Relaxed crystal structures

Au10In3 (P63/m), relaxed in r2SCAN:
{"group": "P6_3/m", "cell": {"a": 10.635, "c": 4.849}, "sites": [["Au", "2c", "1/3", "2/3", 0.25], ["Au", "6h", 0.0239, 0.4347, 0.25], ["Au", "6h", 0.1781, 0.0506, 0.25], ["Au", "6h", 0.4856, 0.2783, 0.25], ["In", "6h", 0.1038, 0.7411, 0.25]]}

Na5Hg2 (C2/c), relaxed in r2SCAN:
{"group": "C2/c", "cell": {"a": 15.928, "b": 5.999, "c": 8.785, "beta": 98.49}, "sites": [["Na", "4e", 0, 0.1876, 0.25], ["Na", "8f", 0.098, 0.3339, 0.9311], ["Na", "8f", 0.2205, 0.1202, 0.3238], ["Hg", "8f", 0.0974, 0.1748, 0.5841]]}

Na5Hg2 (Ibam), relaxed in r2SCAN:
{"group": "Ibam", "cell": {"a": 15.252, "b": 7.904, "c": 6.67}, "sites": [["Hg", "8j", 0.1236, 0.2653, 0], ["Na", "8j", 0.0822, 0.653, 0], ["Na", "8f", 0.2329, 0, 0.25], ["Na", "4a", 0, 0, 0.25]]}
